Relaxed structures from a DFT study of Ta substituting for Mo at the (112)[1-10] symmetric tilt grain boundary in C11b MoSi2

They can include metastable forms and reference structures, such as a clean host or a free molecule. Learned potentials proposed many of the starting structures, and made any amorphous part.

A periodic cell (Mo26Si54Ta), relaxed in r2SCAN:
81
Lattice="9.6053 0 0 0 9.6053 0 4.8027 4.8027 11.7272" pbc="T T T"
Ta -0.001 0.002 0
Mo 3.215 0.002 0
Mo 6.389 0.003 0
Mo 3.205 3.208 0
Mo 6.399 3.209 0
Mo 9.604 3.218 0
Mo 0 6.392 0
Mo 3.206 6.401 0
Mo 6.399 6.402 0
Si 1.608 1.612 1.294
Si 4.802 1.604 1.29
Si 7.995 1.612 1.294
Si 1.6 4.805 1.29
Si 4.802 4.805 1.292
Si 8.004 4.805 1.29
Si 1.609 7.999 1.294
Si 4.802 8.007 1.29
Si 7.995 7.999 1.294
Si 3.202 3.205 2.622
Si 6.402 3.205 2.622
Si 9.605 3.205 2.622
Si 3.202 6.405 2.622
Si 6.402 6.405 2.622
Si 9.605 6.404 2.622
Si 3.203 9.607 2.622
Si 6.402 9.608 2.622
Si 9.605 9.607 2.62
Mo 1.605 1.608 3.916
Mo 4.802 1.604 3.911
Mo 7.999 1.608 3.916
Mo 1.601 4.805 3.911
Mo 4.802 4.805 3.913
Mo 8.003 4.805 3.911
Mo 1.605 8.003 3.916
Mo 4.802 8.006 3.911
Mo 8 8.003 3.916
Si 3.2 3.204 5.2
Si 6.403 3.204 5.2
Si 9.605 3.204 5.197
Si 3.2 6.407 5.2
Si 6.403 6.407 5.2
Si 9.605 6.407 5.197
Si 3.201 9.608 5.198
Si 6.403 9.608 5.197
Si 9.605 9.608 5.193
Si 4.802 4.805 6.535
Si 8.004 4.805 6.531
Si 11.206 4.805 6.531
Si 4.802 8.006 6.531
Si 8.004 8.006 6.528
Si 11.207 8.006 6.528
Si 4.803 11.209 6.53
Si 8.004 11.209 6.528
Si 11.206 11.208 6.528
Mo 6.408 3.2 7.812
Mo 9.605 3.203 7.817
Mo 12.802 3.2 7.812
Mo 6.407 6.41 7.812
Mo 9.605 6.407 7.817
Mo 12.802 6.41 7.812
Mo 3.2 9.607 7.817
Mo 6.404 9.607 7.817
Mo 9.605 9.607 7.815
Si 4.802 4.805 9.108
Si 8.005 4.805 9.106
Si 11.204 4.805 9.106
Si 4.802 8.008 9.106
Si 8.004 8.008 9.106
Si 11.205 8.008 9.106
Si 4.802 11.207 9.106
Si 8.005 11.208 9.106
Si 11.205 11.208 9.106
Si 6.411 6.414 10.434
Si 9.605 6.406 10.438
Si 12.798 6.414 10.434
Si 6.403 9.607 10.438
Si 9.605 9.607 10.436
Si 12.807 9.607 10.438
Si 6.412 12.801 10.434
Si 9.605 12.809 10.438
Si 12.798 12.801 10.434

A periodic cell (Mo55Si112Ta), relaxed in r2SCAN with the first 20 atoms held:
168
Lattice="9.056 0 0 4.528 9.0347 0 0 0 28.2001" pbc="T T T"
Mo 1.132 0.516 0
Mo 5.66 0.516 0
Mo 5.66 5.033 0
Mo 10.188 5.033 0
Si 3.396 4.014 1.13
Si 7.924 4.014 1.13
Si 7.924 8.532 1.13
Si 12.452 8.532 1.13
Si 5.66 2.734 1.343
Si 10.188 2.734 1.343
Si 5.66 7.251 1.343
Si 10.188 7.251 1.343
Si 5.66 2.734 26.857
Si 10.188 2.734 26.857
Si 5.66 7.251 26.857
Si 10.188 7.251 26.857
Si 3.396 4.014 27.07
Si 7.924 4.014 27.07
Si 7.924 8.532 27.07
Si 12.452 8.532 27.07
Mo 3.396 1.693 2.198
Mo 7.924 1.693 2.198
Mo 3.396 6.21 2.197
Mo 7.924 6.21 2.198
Si 1.132 0.557 2.744
Si 5.66 0.557 2.744
Si 5.66 5.075 2.744
Si 10.188 5.075 2.744
Si 3.396 3.955 3.553
Si 7.923 3.955 3.553
Si 7.923 8.473 3.553
Si 12.451 8.473 3.553
Mo 5.66 2.819 4.085
Mo 10.188 2.819 4.085
Mo 5.66 7.336 4.085
Mo 10.188 7.336 4.085
Si 3.396 1.699 4.74
Si 7.923 1.699 4.74
Si 3.396 6.217 4.74
Si 7.923 6.217 4.74
Si 1.131 0.55 5.408
Si 5.66 0.55 5.408
Si 5.66 5.067 5.407
Si 10.187 5.067 5.407
Mo 3.395 3.951 6.08
Mo 7.923 3.951 6.081
Mo 7.923 8.468 6.081
Mo 12.451 8.469 6.08
Si 5.659 2.829 6.699
Si 10.187 2.829 6.699
Si 5.659 7.347 6.699
Si 10.187 7.347 6.699
Si 3.395 1.682 7.392
Si 7.923 1.682 7.392
Si 3.395 6.202 7.39
Si 7.923 6.199 7.392
Mo 1.132 0.56 8.002
Mo 5.658 0.56 8.002
Mo 5.66 5.077 8.002
Mo 10.186 5.077 8.002
Si 3.395 3.963 8.683
Si 7.923 3.962 8.686
Si 7.923 8.478 8.684
Si 12.451 8.48 8.684
Si 5.659 2.812 9.349
Si 10.187 2.812 9.349
Si 5.66 7.33 9.35
Si 10.186 7.33 9.35
Mo 3.395 1.688 9.998
Mo 7.923 1.69 9.996
Mo 3.395 6.212 9.983
Mo 7.923 6.209 9.998
Si 1.131 0.555 10.541
Si 5.659 0.555 10.541
Si 5.659 5.075 10.541
Si 10.187 5.075 10.541
Si 3.395 3.957 11.334
Si 7.923 3.954 11.35
Si 7.923 8.468 11.352
Si 12.451 8.469 11.351
Mo 5.661 2.815 11.882
Mo 10.185 2.815 11.882
Mo 5.659 7.336 11.888
Mo 10.186 7.336 11.888
Si 3.395 6.302 12.746
Si 3.395 1.755 12.751
Si 7.923 1.777 12.753
Si 7.922 6.287 12.753
Si 1.131 0.496 12.968
Si 5.658 0.496 12.968
Si 5.673 5.01 12.973
Si 10.172 5.01 12.973
Ta 3.394 3.982 14.1
Mo 7.922 3.991 14.1
Mo 7.922 8.491 14.1
Mo 12.45 8.52 14.1
Si 1.131 0.496 15.232
Si 5.658 0.496 15.232
Si 5.672 5.01 15.228
Si 10.172 5.01 15.228
Si 3.395 1.755 15.45
Si 7.923 1.777 15.447
Si 7.922 6.287 15.447
Si 3.394 6.302 15.454
Mo 5.661 2.815 16.318
Mo 10.185 2.815 16.318
Mo 5.659 7.336 16.312
Mo 10.186 7.336 16.312
Si 7.923 8.468 16.849
Si 12.451 8.469 16.85
Si 3.395 3.957 16.866
Si 7.923 3.954 16.85
Si 1.131 0.555 17.659
Si 5.659 0.555 17.659
Si 5.659 5.075 17.659
Si 10.187 5.075 17.659
Mo 3.395 1.688 18.202
Mo 7.923 1.69 18.204
Mo 3.395 6.212 18.217
Mo 7.923 6.209 18.202
Si 5.659 2.812 18.851
Si 10.187 2.812 18.851
Si 5.66 7.33 18.851
Si 10.186 7.33 18.851
Si 3.395 3.963 19.518
Si 7.923 3.962 19.514
Si 7.923 8.478 19.516
Si 12.451 8.48 19.516
Mo 1.132 0.56 20.198
Mo 5.658 0.56 20.198
Mo 5.66 5.077 20.198
Mo 10.186 5.077 20.198
Si 3.395 1.682 20.808
Si 7.923 1.682 20.808
Si 3.395 6.202 20.81
Si 7.923 6.199 20.808
Si 5.659 2.829 21.501
Si 10.187 2.829 21.501
Si 5.659 7.347 21.501
Si 10.187 7.347 21.501
Mo 3.395 3.951 22.12
Mo 7.923 3.951 22.119
Mo 7.923 8.468 22.119
Mo 12.451 8.469 22.12
Si 1.131 0.55 22.792
Si 5.66 0.55 22.792
Si 5.66 5.067 22.793
Si 10.187 5.067 22.793
Si 3.395 1.699 23.46
Si 7.923 1.699 23.46
Si 3.395 6.217 23.46
Si 7.923 6.217 23.46
Mo 5.659 2.819 24.115
Mo 10.188 2.819 24.115
Mo 5.66 7.337 24.115
Mo 10.188 7.337 24.115
Si 3.396 3.955 24.647
Si 7.924 3.955 24.647
Si 7.923 8.473 24.647
Si 12.451 8.473 24.647
Si 1.132 0.557 25.456
Si 5.66 0.557 25.456
Si 5.66 5.075 25.456
Si 10.188 5.075 25.456
Mo 3.396 1.693 26.002
Mo 7.924 1.693 26.002
Mo 3.396 6.21 26.003
Mo 7.924 6.21 26.002

A periodic cell (Mo55Si112Ta), relaxed in r2SCAN with the first 20 atoms held:
168
Lattice="9.056 0 0 4.528 9.0347 0 0 0 28.2001" pbc="T T T"
Mo 1.132 0.516 0
Mo 5.66 0.516 0
Mo 5.66 5.033 0
Mo 10.188 5.033 0
Si 3.396 4.014 1.13
Si 7.924 4.014 1.13
Si 7.924 8.532 1.13
Si 12.452 8.532 1.13
Si 5.66 2.734 1.343
Si 10.188 2.734 1.343
Si 5.66 7.251 1.343
Si 10.188 7.251 1.343
Si 5.66 2.734 26.857
Si 10.188 2.734 26.857
Si 5.66 7.251 26.857
Si 10.188 7.251 26.857
Si 3.396 4.014 27.07
Si 7.924 4.014 27.07
Si 7.924 8.532 27.07
Si 12.452 8.532 27.07
Mo 3.396 1.693 2.199
Mo 7.924 1.693 2.199
Mo 3.396 6.21 2.199
Mo 7.924 6.21 2.199
Si 1.132 0.558 2.745
Si 5.66 0.558 2.745
Si 5.66 5.076 2.746
Si 10.188 5.076 2.746
Si 3.396 3.956 3.554
Si 7.923 3.956 3.554
Si 7.924 8.473 3.555
Si 12.451 8.473 3.555
Mo 5.66 2.82 4.087
Mo 10.188 2.821 4.087
Mo 5.66 7.338 4.087
Mo 10.188 7.338 4.087
Si 3.395 1.7 4.742
Si 7.924 1.7 4.742
Si 3.396 6.218 4.741
Si 7.923 6.218 4.741
Si 1.132 0.551 5.41
Si 5.66 0.55 5.41
Si 5.66 5.068 5.41
Si 10.188 5.07 5.41
Mo 3.396 3.953 6.083
Mo 7.923 3.953 6.083
Mo 7.923 8.47 6.085
Mo 12.452 8.47 6.085
Si 5.66 2.831 6.703
Si 10.187 2.831 6.703
Si 5.659 7.346 6.7
Si 10.187 7.347 6.703
Si 3.396 1.684 7.394
Si 7.923 1.684 7.394
Si 3.395 6.202 7.396
Si 7.924 6.202 7.396
Mo 1.131 0.561 8.006
Mo 5.659 0.562 8.008
Mo 5.659 5.08 8.006
Mo 10.187 5.083 7.999
Si 3.396 3.963 8.686
Si 7.923 3.963 8.686
Si 7.923 8.48 8.69
Si 12.452 8.48 8.69
Si 10.187 2.817 9.342
Si 5.659 2.813 9.354
Si 5.659 7.333 9.354
Si 10.187 7.327 9.357
Mo 3.401 1.691 10
Mo 7.917 1.691 10
Mo 3.398 6.213 10.004
Mo 7.92 6.213 10.004
Si 1.131 0.562 10.544
Si 5.659 0.557 10.545
Si 5.659 5.072 10.541
Si 10.187 5.063 10.55
Si 3.413 3.959 11.354
Si 7.904 3.959 11.353
Si 7.924 8.472 11.352
Si 12.45 8.472 11.352
Mo 5.659 2.818 11.9
Ta 10.187 2.814 11.946
Mo 5.659 7.326 11.891
Mo 10.187 7.349 11.898
Si 3.402 1.772 12.775
Si 7.916 1.772 12.775
Si 3.4 6.3 12.76
Si 7.917 6.3 12.76
Si 1.131 0.464 12.975
Si 5.658 0.499 12.972
Si 5.658 5.014 12.969
Si 10.187 5.067 12.984
Mo 3.405 4 14.114
Mo 7.911 4.001 14.114
Mo 7.928 8.505 14.112
Mo 12.444 8.505 14.112
Si 1.13 0.498 15.232
Si 5.659 0.494 15.236
Si 5.659 5.008 15.231
Si 10.186 5.011 15.235
Si 3.398 1.776 15.443
Si 7.919 1.776 15.443
Si 3.396 6.292 15.448
Si 7.922 6.292 15.448
Mo 5.659 2.816 16.312
Mo 10.187 2.818 16.306
Mo 5.659 7.335 16.309
Mo 10.187 7.334 16.309
Si 3.394 3.954 16.848
Si 7.923 3.954 16.848
Si 7.922 8.47 16.847
Si 12.451 8.47 16.848
Si 1.131 0.556 17.659
Si 5.659 0.555 17.659
Si 5.659 5.074 17.658
Si 10.187 5.073 17.658
Mo 3.395 1.691 18.198
Mo 7.924 1.691 18.198
Mo 3.395 6.209 18.2
Mo 7.923 6.209 18.2
Si 5.659 2.812 18.848
Si 10.187 2.812 18.846
Si 5.659 7.329 18.847
Si 10.187 7.328 18.848
Si 3.395 3.962 19.513
Si 7.923 3.962 19.513
Si 7.923 8.479 19.514
Si 12.451 8.479 19.514
Mo 1.131 0.56 20.193
Mo 5.659 0.56 20.193
Mo 5.659 5.077 20.194
Mo 10.187 5.077 20.193
Si 3.395 1.682 20.806
Si 7.923 1.682 20.806
Si 3.395 6.199 20.806
Si 7.923 6.199 20.806
Si 5.659 2.829 21.499
Si 10.187 2.829 21.499
Si 5.659 7.347 21.499
Si 10.187 7.346 21.499
Mo 3.395 3.951 22.116
Mo 7.923 3.951 22.116
Mo 7.923 8.468 22.116
Mo 12.451 8.468 22.116
Si 1.131 0.549 22.791
Si 5.659 0.549 22.791
Si 5.66 5.066 22.791
Si 10.188 5.066 22.791
Si 3.396 1.699 23.458
Si 7.924 1.699 23.458
Si 3.396 6.217 23.458
Si 7.923 6.217 23.458
Mo 5.66 2.819 24.112
Mo 10.188 2.819 24.112
Mo 5.66 7.336 24.112
Mo 10.188 7.336 24.112
Si 3.396 3.955 24.646
Si 7.924 3.955 24.646
Si 7.924 8.472 24.646
Si 12.452 8.472 24.646
Si 1.132 0.557 25.455
Si 5.66 0.557 25.455
Si 5.66 5.075 25.455
Si 10.188 5.075 25.455
Mo 3.396 1.692 26
Mo 7.924 1.692 26
Mo 3.396 6.21 26
Mo 7.924 6.21 26

A slab (Mo55Si112Ta), relaxed in r2SCAN with the first 20 atoms held:
168
Lattice="9.056 0 0 4.528 9.0347 0 0 0 40.27" pbc="T T F"
Si 5.659 2.78 17.809
Si 10.187 2.78 17.809
Si 5.659 7.297 17.809
Si 10.187 7.297 17.809
Si 3.395 4.061 18.023
Si 7.923 4.061 18.023
Si 7.923 8.578 18.023
Si 12.451 8.578 18.023
Mo 1.131 0.563 19.155
Mo 5.659 0.563 19.155
Mo 5.659 5.081 19.155
Mo 10.187 5.081 19.155
Si 3.395 4.065 20.284
Si 7.923 4.065 20.284
Si 7.923 8.582 20.284
Si 12.451 8.582 20.284
Si 5.659 2.782 20.499
Si 10.187 2.782 20.499
Si 5.659 7.3 20.499
Si 10.187 7.3 20.499
Si 3.393 2.139 6.498
Si 7.921 2.139 6.498
Si 3.393 6.656 6.498
Si 7.921 6.656 6.498
Mo 5.657 2.809 7.292
Mo 10.185 2.809 7.292
Mo 5.657 7.326 7.292
Mo 10.185 7.326 7.292
Si 3.394 3.993 7.931
Si 7.922 3.993 7.931
Si 7.922 8.511 7.931
Si 12.45 8.511 7.931
Si 1.13 0.597 8.425
Si 5.658 0.597 8.425
Si 5.658 5.115 8.425
Si 10.185 5.115 8.425
Mo 3.394 1.732 9.191
Mo 7.922 1.732 9.191
Mo 3.394 6.249 9.191
Mo 7.922 6.249 9.191
Si 5.658 2.846 9.805
Si 10.186 2.846 9.805
Si 5.658 7.363 9.805
Si 10.186 7.363 9.805
Si 3.394 3.993 10.47
Si 7.922 3.993 10.47
Si 7.922 8.511 10.47
Si 12.45 8.511 10.47
Mo 1.13 0.601 11.131
Mo 5.658 0.601 11.131
Mo 5.658 5.118 11.131
Mo 10.186 5.118 11.131
Si 3.394 1.725 11.763
Si 7.922 1.725 11.763
Si 3.394 6.242 11.763
Si 7.922 6.242 11.763
Si 5.658 2.868 12.448
Si 10.186 2.868 12.448
Si 5.658 7.385 12.448
Si 10.186 7.385 12.448
Mo 3.394 3.997 13.073
Mo 7.922 3.997 13.073
Mo 7.922 8.514 13.073
Mo 12.45 8.514 13.073
Si 1.13 0.598 13.729
Si 5.658 0.598 13.729
Si 5.658 5.115 13.729
Si 10.186 5.115 13.729
Si 3.394 1.743 14.412
Si 7.922 1.743 14.412
Si 3.394 6.26 14.412
Si 7.922 6.26 14.412
Mo 5.658 2.866 15.064
Mo 10.186 2.866 15.064
Mo 5.658 7.384 15.064
Mo 10.186 7.384 15.064
Si 3.394 4.001 15.598
Si 7.922 4.001 15.598
Si 7.922 8.519 15.598
Si 12.45 8.519 15.598
Si 1.131 0.605 16.402
Si 5.659 0.605 16.402
Si 5.659 5.122 16.402
Si 10.187 5.122 16.402
Mo 3.395 1.738 16.955
Mo 7.923 1.738 16.955
Mo 3.395 6.256 16.955
Mo 7.923 6.256 16.955
Mo 3.395 1.741 21.354
Mo 7.923 1.741 21.355
Mo 3.395 6.259 21.355
Mo 7.923 6.258 21.355
Si 1.131 0.607 21.903
Si 5.659 0.607 21.903
Si 5.659 5.124 21.903
Si 10.187 5.124 21.903
Si 3.395 4.004 22.71
Si 7.923 4.003 22.709
Si 7.923 8.521 22.71
Si 12.45 8.521 22.71
Mo 5.658 2.868 23.245
Mo 10.186 2.868 23.245
Mo 5.659 7.386 23.245
Mo 10.186 7.386 23.245
Si 3.394 1.748 23.896
Si 7.922 1.748 23.897
Si 3.394 6.266 23.897
Si 7.922 6.265 23.896
Si 1.13 0.6 24.574
Si 5.659 0.6 24.574
Si 5.658 5.118 24.574
Si 10.186 5.118 24.574
Mo 3.394 4.002 25.239
Mo 7.922 4 25.238
Mo 7.922 8.519 25.238
Mo 12.45 8.518 25.238
Si 5.658 2.878 25.861
Si 10.186 2.878 25.861
Si 5.658 7.396 25.861
Si 10.186 7.396 25.861
Si 3.394 1.73 26.542
Si 7.922 1.729 26.548
Si 3.394 6.25 26.547
Si 7.922 6.248 26.544
Mo 1.129 0.612 27.177
Mo 5.659 0.612 27.177
Mo 5.658 5.127 27.175
Mo 10.186 5.127 27.175
Si 3.394 4.004 27.84
Si 7.922 4.002 27.836
Si 7.922 8.52 27.836
Si 12.45 8.52 27.841
Si 5.655 2.857 28.506
Si 10.189 2.857 28.506
Si 5.655 7.372 28.501
Si 10.189 7.372 28.501
Mo 3.394 1.731 29.138
Mo 7.922 1.738 29.148
Mo 3.394 6.251 29.132
Mo 7.922 6.25 29.132
Si 1.129 0.607 29.796
Si 5.659 0.607 29.797
Si 5.657 5.128 29.797
Si 10.187 5.128 29.797
Si 3.394 3.988 30.462
Si 7.922 3.985 30.46
Si 7.922 8.485 30.463
Si 12.45 8.494 30.473
Mo 5.649 2.867 31.086
Mo 10.195 2.867 31.086
Mo 5.652 7.381 31.075
Mo 10.192 7.382 31.075
Si 3.394 1.683 31.791
Si 7.922 6.242 31.831
Si 7.922 1.733 31.861
Si 3.394 6.246 31.887
Si 1.134 0.606 32.347
Si 5.654 0.607 32.347
Si 5.667 5.127 32.358
Si 10.177 5.127 32.358
Mo 7.922 3.962 32.946
Mo 7.922 8.447 32.967
Mo 12.45 8.472 32.983
Ta 3.394 3.888 33.063
Si 5.735 3.282 33.822
Si 10.109 3.283 33.823
Si 5.653 7.774 33.759
Si 10.19 7.774 33.76

A slab (Mo55Si112Ta), relaxed in r2SCAN with the first 20 atoms held:
168
Lattice="9.056 0 0 4.528 9.0347 0 0 0 40.27" pbc="T T F"
Si 5.659 2.78 17.809
Si 10.187 2.78 17.809
Si 5.659 7.297 17.809
Si 10.187 7.297 17.809
Si 3.395 4.061 18.023
Si 7.923 4.061 18.023
Si 7.923 8.578 18.023
Si 12.451 8.578 18.023
Mo 1.131 0.563 19.155
Mo 5.659 0.563 19.155
Mo 5.659 5.081 19.155
Mo 10.187 5.081 19.155
Si 3.395 4.065 20.284
Si 7.923 4.065 20.284
Si 7.923 8.582 20.284
Si 12.451 8.582 20.284
Si 5.659 2.782 20.499
Si 10.187 2.782 20.499
Si 5.659 7.3 20.499
Si 10.187 7.3 20.499
Si 3.395 2.138 6.499
Si 7.923 2.138 6.499
Si 3.395 6.656 6.499
Si 7.923 6.656 6.499
Mo 5.659 2.808 7.292
Mo 10.187 2.808 7.292
Mo 5.659 7.325 7.292
Mo 10.187 7.325 7.292
Si 3.395 3.993 7.932
Si 7.923 3.993 7.932
Si 7.923 8.51 7.932
Si 12.451 8.51 7.932
Si 1.131 0.597 8.426
Si 5.659 0.597 8.426
Si 5.659 5.114 8.426
Si 10.187 5.114 8.426
Mo 3.395 1.731 9.191
Mo 7.923 1.731 9.191
Mo 3.395 6.249 9.191
Mo 7.923 6.249 9.191
Si 5.659 2.845 9.805
Si 10.187 2.845 9.805
Si 5.659 7.363 9.805
Si 10.187 7.363 9.805
Si 3.395 3.993 10.471
Si 7.923 3.993 10.471
Si 7.923 8.51 10.471
Si 12.451 8.51 10.471
Mo 1.131 0.601 11.132
Mo 5.659 0.601 11.132
Mo 5.659 5.118 11.132
Mo 10.187 5.118 11.132
Si 3.395 1.725 11.763
Si 7.923 1.725 11.764
Si 3.395 6.242 11.763
Si 7.923 6.242 11.763
Si 5.659 2.868 12.449
Si 10.187 2.868 12.449
Si 5.659 7.385 12.449
Si 10.187 7.385 12.449
Mo 3.395 3.997 13.074
Mo 7.923 3.997 13.074
Mo 7.923 8.514 13.074
Mo 12.451 8.514 13.074
Si 1.131 0.598 13.729
Si 5.659 0.598 13.729
Si 5.659 5.115 13.729
Si 10.187 5.115 13.729
Si 3.395 1.743 14.412
Si 7.923 1.743 14.412
Si 3.395 6.26 14.412
Si 7.923 6.26 14.412
Mo 5.659 2.866 15.065
Mo 10.187 2.866 15.065
Mo 5.659 7.384 15.065
Mo 10.187 7.384 15.065
Si 3.395 4.001 15.598
Si 7.923 4.001 15.598
Si 7.923 8.519 15.598
Si 12.451 8.519 15.598
Si 1.131 0.605 16.402
Si 5.659 0.605 16.402
Si 5.659 5.122 16.401
Si 10.187 5.122 16.401
Mo 3.395 1.738 16.956
Mo 7.923 1.738 16.956
Mo 3.395 6.256 16.956
Mo 7.923 6.256 16.956
Mo 3.395 1.741 21.355
Mo 7.923 1.741 21.356
Mo 3.395 6.258 21.355
Mo 7.923 6.258 21.355
Si 1.131 0.607 21.901
Si 5.659 0.607 21.902
Si 5.659 5.124 21.901
Si 10.187 5.125 21.902
Si 3.395 4.004 22.709
Si 7.923 4.004 22.709
Si 7.923 8.521 22.71
Si 12.45 8.521 22.71
Mo 5.659 2.869 23.246
Mo 10.187 2.869 23.246
Mo 5.659 7.387 23.246
Mo 10.187 7.386 23.245
Si 3.394 1.749 23.896
Si 7.923 1.749 23.896
Si 3.395 6.266 23.895
Si 7.923 6.266 23.895
Si 1.131 0.601 24.572
Si 5.659 0.6 24.573
Si 5.659 5.118 24.571
Si 10.187 5.119 24.573
Mo 3.396 4.002 25.24
Mo 7.922 4.002 25.24
Mo 7.924 8.521 25.24
Mo 12.45 8.521 25.24
Si 5.659 2.878 25.858
Si 10.187 2.88 25.86
Si 5.659 7.397 25.856
Si 10.187 7.396 25.859
Si 3.393 1.73 26.544
Si 7.924 1.73 26.544
Si 3.393 6.249 26.543
Si 7.924 6.25 26.543
Mo 1.131 0.613 27.177
Mo 5.659 0.616 27.185
Mo 5.659 5.128 27.176
Mo 10.187 5.13 27.172
Si 3.395 4.004 27.833
Si 7.922 4.004 27.833
Si 7.92 8.52 27.838
Si 12.453 8.52 27.838
Si 5.659 2.858 28.505
Si 10.187 2.857 28.496
Si 5.659 7.374 28.494
Si 10.187 7.371 28.502
Mo 3.399 6.255 29.135
Mo 7.919 6.255 29.135
Mo 3.39 1.737 29.153
Mo 7.928 1.737 29.153
Si 1.131 0.596 29.79
Si 5.659 0.607 29.799
Si 5.659 5.128 29.787
Si 10.187 5.127 29.804
Si 3.424 3.992 30.46
Si 7.894 3.992 30.461
Si 7.921 8.49 30.469
Si 12.453 8.49 30.47
Mo 5.659 2.86 31.082
Ta 10.187 2.868 31.142
Mo 5.659 7.372 31.068
Mo 10.187 7.389 31.076
Si 3.429 1.706 31.849
Si 7.889 1.706 31.849
Si 3.399 6.246 31.836
Si 7.919 6.246 31.837
Si 5.659 5.13 32.343
Si 1.131 0.565 32.356
Si 5.659 0.59 32.353
Si 10.187 5.19 32.38
Mo 3.393 3.95 32.973
Mo 7.925 3.949 32.974
Mo 7.922 8.438 32.984
Mo 12.452 8.437 32.984
Si 5.659 3.282 33.771
Si 5.659 7.74 33.776
Si 10.187 7.742 33.763
Si 10.187 3.415 33.885
